Relaxed structures: YTaCo4B4

One point defect at a time was put into YTaCo4B4: B vacancy (4-fold site); Y-on-Co antisite. The perfect cell has 40 atoms. Its lattice was held, and the atoms relaxed.

YTaCo4B4 (P4/mmm), relaxed in r2SCAN+rVV10:
{"group": "P4/mmm", "cell": {"a": 3.44, "c": 8.859}, "sites": [["B", "2g", 0, 0, 0.395], ["B", "2h", 0.5, 0.5, 0.1592], ["Co", "4i", 0, 0.5, 0.269], ["Ta", "1d", 0.5, 0.5, 0.5], ["Y", "1a", 0, 0, 0]]}

A neutral B vacancy (4-fold site) in YTaCo4B4 (P4/mmm), 40-atom cell, relaxed in r2SCAN:
{"group": "I4mm", "cell": {"a": 6.895, "c": 17.78}, "sites": [["B", "2a", 0, 0, 0.1668], ["B", "2a", 0, 0, 0.6691], ["B", "2a", 0, 0, 0.8269], ["B", "4b", 0, 0.5, 0.1704], ["B", "4b", 0, 0.5, 0.3327], ["B", "8c", 0.2467, 0.2467, 0.9477], ["B", "8c", 0.2488, 0.2488, 0.0529], ["Co", "8d", 0, 0.2476, 0.8837], ["Co", "8d", 0, 0.2477, 0.3879], ["Co", "8d", 0, 0.2512, 0.1154], ["Co", "8d", 0, 0.2512, 0.6148], ["Ta", "2a", 0, 0, 0.001], ["Ta", "2a", 0, 0, 0.5003], ["Ta", "4b", 0, 0.5, 0.4966], ["Y", "8c", 0.2494, 0.2494, 0.75]]}

A neutral B vacancy (4-fold site) in YTaCo4B4 (P4/mmm), 40-atom cell, relaxed in PBEsol:
{"group": "I4mm", "cell": {"a": 6.86, "c": 17.634}, "sites": [["B", "2a", 0, 0, 0.1673], ["B", "2a", 0, 0, 0.6734], ["B", "2a", 0, 0, 0.8229], ["B", "4b", 0, 0.5, 0.1738], ["B", "4b", 0, 0.5, 0.3296], ["B", "8c", 0.247, 0.247, 0.9476], ["B", "8c", 0.2495, 0.2495, 0.0529], ["Co", "8d", 0, 0.2471, 0.3865], ["Co", "8d", 0, 0.2473, 0.8826], ["Co", "8d", 0, 0.251, 0.6162], ["Co", "8d", 0, 0.2521, 0.116], ["Ta", "2a", 0, 0, 0.0011], ["Ta", "2a", 0, 0, 0.5008], ["Ta", "4b", 0, 0.5, 0.4964], ["Y", "8c", 0.2498, 0.2498, 0.25]]}

A neutral B vacancy (4-fold site) in YTaCo4B4 (P4/mmm), 40-atom cell, relaxed in r2SCAN+rVV10:
{"group": "I4mm", "cell": {"a": 6.88, "c": 17.718}, "sites": [["B", "2a", 0, 0, 0.1672], ["B", "2a", 0, 0, 0.6703], ["B", "2a", 0, 0, 0.8259], ["B", "4b", 0, 0.5, 0.1711], ["B", "4b", 0, 0.5, 0.3319], ["B", "8c", 0.2469, 0.2469, 0.9476], ["B", "8c", 0.249, 0.249, 0.0529], ["Co", "8d", 0, 0.2474, 0.3875], ["Co", "8d", 0, 0.2475, 0.8834], ["Co", "8d", 0, 0.2511, 0.6151], ["Co", "8d", 0, 0.2513, 0.1155], ["Ta", "2a", 0, 0, 0.001], ["Ta", "2a", 0, 0, 0.5004], ["Ta", "4b", 0, 0.5, 0.4966], ["Y", "8c", 0.2498, 0.2498, 0.75]]}

A neutral Y-on-Co antisite in YTaCo4B4 (P4/mmm), 40-atom cell, relaxed in r2SCAN:
{"group": "Imm2", "cell": {"a": 6.895, "b": 6.895, "c": 17.78}, "sites": [["B", "4c", 0.2225, 0.5, 0.9554], ["B", "4c", 0.2418, 0.5, 0.0552], ["B", "4c", 0.2454, 0, 0.0552], ["B", "4c", 0.2457, 0.5, 0.4492], ["B", "4d", 0, 0.2468, 0.6654], ["B", "4d", 0, 0.2489, 0.8322], ["B", "4d", 0, 0.2535, 0.1883], ["B", "4d", 0, 0.2933, 0.3006], ["Co", "2a", 0, 0, 0.1209], ["Co", "2a", 0, 0, 0.6125], ["Co", "2a", 0, 0, 0.8879], ["Co", "2b", 0, 0.5, 0.123], ["Co", "2b", 0, 0.5, 0.377], ["Co", "2b", 0, 0.5, 0.6159], ["Co", "2b", 0, 0.5, 0.8826], ["Co", "8e", 0.2435, 0.251, 0.1174], ["Co", "8e", 0.2496, 0.2559, 0.3848], ["Ta", "4d", 0, 0.2516, 0.0017], ["Ta", "4d", 0, 0.2684, 0.5056], ["Y", "2a", 0, 0, 0.372], ["Y", "4c", 0.2303, 0, 0.7478], ["Y", "4c", 0.2319, 0.5, 0.7429]]}

A neutral Y-on-Co antisite in YTaCo4B4 (P4/mmm), 40-atom cell, relaxed in PBEsol:
{"group": "Imm2", "cell": {"a": 6.86, "b": 6.86, "c": 17.634}, "sites": [["B", "4c", 0.2239, 0.5, 0.9551], ["B", "4c", 0.2428, 0.5, 0.0553], ["B", "4c", 0.2459, 0, 0.0548], ["B", "4c", 0.2461, 0.5, 0.4494], ["B", "4d", 0, 0.2476, 0.6681], ["B", "4d", 0, 0.2491, 0.8294], ["B", "4d", 0, 0.2535, 0.1903], ["B", "4d", 0, 0.2939, 0.2992], ["Co", "2a", 0, 0, 0.1215], ["Co", "2a", 0, 0, 0.6137], ["Co", "2a", 0, 0, 0.8868], ["Co", "2b", 0, 0.5, 0.1233], ["Co", "2b", 0, 0.5, 0.3775], ["Co", "2b", 0, 0.5, 0.6163], ["Co", "2b", 0, 0.5, 0.8819], ["Co", "8e", 0.2432, 0.2509, 0.1183], ["Co", "8e", 0.2491, 0.2553, 0.3839], ["Ta", "4d", 0, 0.2513, 0.0015], ["Ta", "4d", 0, 0.2652, 0.5053], ["Y", "2a", 0, 0, 0.3707], ["Y", "4c", 0.2298, 0, 0.7479], ["Y", "4c", 0.2318, 0.5, 0.7437]]}

A neutral Y-on-Co antisite in YTaCo4B4 (P4/mmm), 40-atom cell, relaxed in r2SCAN+rVV10:
{"group": "Imm2", "cell": {"a": 6.88, "b": 6.88, "c": 17.718}, "sites": [["B", "4c", 0.2234, 0.5, 0.9553], ["B", "4c", 0.2421, 0.5, 0.0553], ["B", "4c", 0.2454, 0, 0.0552], ["B", "4c", 0.246, 0.5, 0.4493], ["B", "4d", 0, 0.2472, 0.6662], ["B", "4d", 0, 0.2491, 0.8314], ["B", "4d", 0, 0.2533, 0.1886], ["B", "4d", 0, 0.2939, 0.3005], ["Co", "2a", 0, 0, 0.1211], ["Co", "2a", 0, 0, 0.6129], ["Co", "2a", 0, 0, 0.8875], ["Co", "2b", 0, 0.5, 0.1229], ["Co", "2b", 0, 0.5, 0.3775], ["Co", "2b", 0, 0.5, 0.6158], ["Co", "2b", 0, 0.5, 0.8825], ["Co", "8e", 0.2435, 0.251, 0.1176], ["Co", "8e", 0.2496, 0.2559, 0.3846], ["Ta", "4d", 0, 0.2512, 0.0017], ["Ta", "4d", 0, 0.2668, 0.5055], ["Y", "2a", 0, 0, 0.3712], ["Y", "4c", 0.23, 0, 0.7478], ["Y", "4c", 0.2318, 0.5, 0.7431]]}
